Relaxed structures: P63/mmc Zr(0001) on I-42d CuAlSe2(101)

8 cells of Zr(0001) on 2 of CuAlSe2(101), with [1-100] along [010]; the film is strained by −0.5% and −4.7% in the plane and +1.6% along its normal. The learned potential PET-MAD placed the film on the substrate, for up to three pairs of terminations. DFT then relaxed up to 6 Å on each side of the interface, with the rest of the substrate held and the rest of the film rigid, and the same atoms of each slab alone.

The strained slab of P63/mmc Zr(0001) alone (Zr40), relaxed in r2SCAN+rVV10:
40
Lattice="5.5753 0 0 0 12.3435 0 0 0 24" pbc="T T F"
Zr 2.298 1.059 7.1
Zr 5.076 2.609 7.09
Zr 2.283 4.154 7.073
Zr 5.076 5.698 7.089
Zr 2.298 7.248 7.101
Zr 5.084 8.779 7.085
Zr 2.28 10.325 7.073
Zr 5.083 11.872 7.086
Zr 1.209 2.613 9.549
Zr 3.983 4.153 9.547
Zr 1.208 5.693 9.549
Zr 3.984 10.325 9.531
Zr 4.003 1.065 9.562
Zr 4.003 7.241 9.562
Zr 1.206 8.787 9.558
Zr 1.206 11.863 9.558
Zr 2.413 1.067 12.227
Zr 5.2 2.61 12.227
Zr 2.413 4.153 12.227
Zr 5.2 5.696 12.227
Zr 2.413 7.239 12.227
Zr 5.2 8.782 12.227
Zr 2.413 10.325 12.227
Zr 5.2 11.868 12.227
Zr 4.179 1.066 14.868
Zr 1.391 2.609 14.868
Zr 4.179 4.152 14.868
Zr 1.391 5.695 14.868
Zr 4.179 7.238 14.868
Zr 1.391 8.781 14.868
Zr 4.179 10.323 14.868
Zr 1.391 11.867 14.868
Zr 2.429 1.06 17.324
Zr 5.217 2.603 17.324
Zr 2.429 4.146 17.324
Zr 5.217 5.689 17.324
Zr 2.429 7.231 17.324
Zr 5.217 8.774 17.324
Zr 2.429 10.317 17.324
Zr 5.217 11.86 17.324

The interface (Al20Cu20Se40Zr40), relaxed in r2SCAN+rVV10:
120
Lattice="5.5753 0 0 0 12.3435 0 0 0 50.4" pbc="T T F"
Se 3.804 1.655 7.281
Se 1.016 7.827 7.281
Cu 5.459 0.36 8.066
Cu 2.671 6.532 8.066
Cu 5.234 2.908 8.618
Cu 2.446 9.079 8.618
Se 4.31 5.214 8.906
Se 1.522 11.385 8.906
Al 2.887 1.017 9.359
Al 0.099 7.189 9.359
Se 1.459 2.843 10.12
Se 4.247 9.015 10.12
Al 2.794 4.758 10.713
Al 0.006 10.93 10.713
Se 4.179 0.419 11.33
Se 1.391 6.59 11.33
Cu 0 2.277 11.948
Cu 2.787 8.448 11.948
Se 4.17 4.128 12.577
Se 1.382 10.3 12.577
Cu 0 5.986 13.199
Cu 2.788 12.158 13.199
Se 1.394 1.677 13.831
Se 4.181 7.849 13.831
Al 2.788 3.53 14.443
Al 0 9.701 14.443
Se 1.405 5.387 15.064
Se 4.193 11.559 15.064
Al 0 1.073 15.686
Al 2.788 7.245 15.686
Se 4.181 2.926 16.298
Se 1.394 9.098 16.298
Cu 0 4.789 16.93
Cu 2.788 10.961 16.93
Se 1.382 0.475 17.551
Se 4.17 6.646 17.551
Cu 2.788 2.333 18.173
Cu 0 8.504 18.173
Se 1.394 4.195 18.805
Se 4.181 10.367 18.805
Al 2.788 6.048 19.417
Al 0 12.22 19.417
Se 4.193 1.734 20.039
Se 1.405 7.906 20.039
Al 0 3.592 20.66
Al 2.788 9.763 20.66
Se 4.181 5.444 21.272
Se 1.394 11.616 21.272
Cu 2.788 1.135 21.904
Cu 0 7.307 21.904
Se 1.382 2.993 22.526
Se 4.17 9.165 22.526
Cu 2.788 4.851 23.147
Cu 0 11.023 23.147
Se 4.181 0.542 23.779
Se 1.394 6.714 23.779
Al 0 2.394 24.391
Al 2.788 8.566 24.391
Se 4.193 4.252 25.013
Se 1.405 10.424 25.013
Al 0 6.11 25.634
Al 2.788 12.282 25.634
Se 1.394 1.778 26.252
Se 4.079 7.855 26.313
Cu 5.361 9.804 26.69
Cu 2.684 3.716 26.806
Se 4.203 11.745 27.481
Se 1.367 5.567 27.55
Cu 0.116 1.178 28.206
Se 1.38 9.251 28.457
Se 4.178 3.012 28.558
Cu 2.808 7.308 28.577
Al 2.65 11.106 29.175
Al 5.495 4.827 29.326
Se 1.355 0.502 30.21
Se 4.324 6.642 30.386
Al 3.409 2.303 30.719
Al 1.621 8.533 30.72
Se 3.983 10.193 30.934
Se 1.533 4.133 30.966
Zr 3.082 0.202 32.629
Zr 0.089 1.883 32.607
Zr 2.53 6.386 32.602
Zr 0.227 11.176 32.599
Zr 5.301 8.047 32.737
Zr 5.275 4.963 32.822
Zr 2.81 3.308 33.248
Zr 2.571 9.484 33.167
Zr 1.202 0.281 35.139
Zr 0.988 6.467 35.282
Zr 3.908 1.661 35.424
Zr 0.792 3.363 35.394
Zr 3.728 7.862 35.417
Zr 3.889 11.116 35.377
Zr 3.738 4.974 35.496
Zr 0.782 9.512 35.471
Zr 2.672 0.256 38.041
Zr 5.459 1.799 38.041
Zr 2.672 3.342 38.041
Zr 5.459 4.885 38.041
Zr 2.672 6.428 38.041
Zr 5.459 7.971 38.041
Zr 2.672 9.514 38.041
Zr 5.459 11.056 38.041
Zr 0.906 0.254 40.682
Zr 3.693 1.797 40.682
Zr 0.906 3.34 40.682
Zr 3.693 4.883 40.682
Zr 0.906 6.426 40.682
Zr 3.693 7.969 40.682
Zr 0.906 9.512 40.682
Zr 3.693 11.055 40.682
Zr 2.655 0.248 43.138
Zr 5.443 1.791 43.138
Zr 2.655 3.334 43.138
Zr 5.443 4.877 43.138
Zr 2.655 6.42 43.138
Zr 5.443 7.963 43.138
Zr 2.655 9.506 43.138
Zr 5.443 11.049 43.138
